Relaxed structures: Al0.0625Ga0.9375As0.4375Sb0.5625/In0.75Al0.25As on In0.75Al0.25As(001)

Each layer is strained to the substrate's lattice, and an alloy is one quasirandom cell.

Bulk Al0.0625Ga0.9375As0.4375Sb0.5625, strained in its (001) plane (1 Al, 7 As, 15 Ga and 9 Sb atoms), relaxed in r2SCAN+rVV10:
32
Lattice="8.4584 0 0 0 8.4584 0 0 0 11.6854" pbc="T T T"
Ga 4.223 4.358 0.62
Ga 0 4.228 0.728
Ga 4.145 8.36 0.752
Ga 0.109 8.45 0.866
Sb 2.149 4.256 2.234
Sb 6.306 4.264 2.238
Sb 6.32 8.432 2.24
As 2.163 8.42 2.252
Al 2.236 1.995 3.659
Ga 6.221 2.099 3.736
Ga 2.125 6.438 3.747
Ga 6.341 6.369 3.827
Sb 0.005 2.088 5.134
As 0.016 6.403 5.138
As 4.217 6.378 5.14
As 4.21 2.064 5.151
Ga 4.211 4.229 6.415
Ga 0.01 4.354 6.498
Ga 4.229 8.437 6.575
Ga 8.454 8.367 6.654
Sb 2.14 4.256 7.992
Sb 6.314 4.256 7.993
As 2.14 8.419 7.975
As 6.314 8.417 7.979
Ga 2.118 2.004 9.363
Ga 6.341 1.989 9.388
Ga 2.215 6.443 9.467
Ga 6.236 6.458 9.49
Sb 0.018 2.056 10.931
Sb 4.213 2.078 10.928
Sb 0.012 6.393 10.934
As 4.209 6.412 10.922

A superlattice of the two layers (7 Al, 35 As, 22 Ga, 19 In and 13 Sb atoms), relaxed in r2SCAN:
96
Lattice="8.4584 0 0 0 8.4584 0 0 0 35.4489" pbc="T T T"
Ga 0.016 4.229 0.783
Ga 4.215 4.272 0.756
Ga 4.137 8.422 0.792
Ga 0.101 8.453 0.802
Sb 6.337 8.44 2.241
Sb 2.13 4.242 2.323
Sb 6.329 4.249 2.304
As 2.131 8.435 2.253
Al 2.214 1.976 3.708
Ga 6.247 2.083 3.779
Ga 6.345 6.379 3.844
Ga 2.12 6.456 3.769
Sb 0.006 2.078 5.197
As 4.213 2.054 5.17
As 0.015 6.411 5.166
As 4.218 6.388 5.159
Ga 4.213 4.23 6.434
Ga 0.011 4.361 6.53
Ga 4.231 8.437 6.601
Ga 8.453 8.359 6.696
Sb 2.142 4.258 8.021
Sb 6.314 4.257 8.022
As 2.143 8.416 7.998
As 6.312 8.414 8.005
Ga 2.119 1.996 9.386
Ga 6.342 1.981 9.414
Ga 2.213 6.451 9.493
Ga 6.236 6.463 9.516
Sb 4.215 2.068 10.946
As 4.21 6.422 10.936
Sb 0.018 2.035 10.957
Sb 0.01 6.411 10.965
Ga 4.226 4.361 12.292
Ga 0.001 4.224 12.401
Ga 4.148 8.356 12.472
Ga 0.104 8.449 12.623
Sb 2.151 4.251 13.884
Sb 6.307 4.267 13.893
As 2.183 8.415 13.993
Sb 6.297 8.428 14
Al 2.259 2.033 15.352
Ga 6.189 2.148 15.436
Ga 2.135 6.386 15.445
Ga 6.333 6.316 15.543
Sb 0.01 2.108 16.756
As 0.026 6.353 16.806
As 4.194 2.208 16.88
As 4.209 6.251 16.863
Al 4.203 4.246 18.324
In 4.224 8.445 18.329
In 0.032 4.305 18.431
In 0.002 8.386 18.45
As 6.208 4.25 19.777
As 2.259 4.259 19.845
As 2.158 8.433 19.93
As 6.299 8.44 19.908
In 2.185 2.135 21.398
In 6.275 2.148 21.373
In 6.258 6.312 21.418
In 2.206 6.326 21.48
As 8.451 2.13 22.822
As 8.436 6.333 22.873
As 4.239 2.12 23.048
As 4.263 6.342 23.13
Al 4.251 0.029 24.412
In 8.429 0.024 24.386
Al 4.25 4.204 24.409
In 8.43 4.21 24.39
As 2.219 0.005 25.792
As 2.211 4.227 25.766
As 6.23 0.107 25.885
As 6.239 4.127 25.861
In 2.174 2.133 27.329
Al 6.287 2.133 27.319
In 2.18 6.328 27.323
In 6.287 6.332 27.314
As 8.354 2.122 28.666
As 4.34 2.218 28.85
As 8.458 6.345 28.77
As 4.24 6.246 28.947
In 4.251 0.027 30.328
In 8.436 0.036 30.26
Al 4.263 4.208 30.33
In 8.425 4.202 30.274
As 2.201 4.197 31.692
As 2.093 0.029 31.8
As 6.258 4.218 31.795
As 6.366 0.012 31.856
In 2.133 2.147 33.333
In 2.109 6.311 33.261
In 6.33 2.12 33.395
In 6.352 6.338 33.357
As 0.03 2.121 34.909
As 4.203 2.111 34.939
As 0.037 6.332 34.889
As 4.195 6.355 34.854
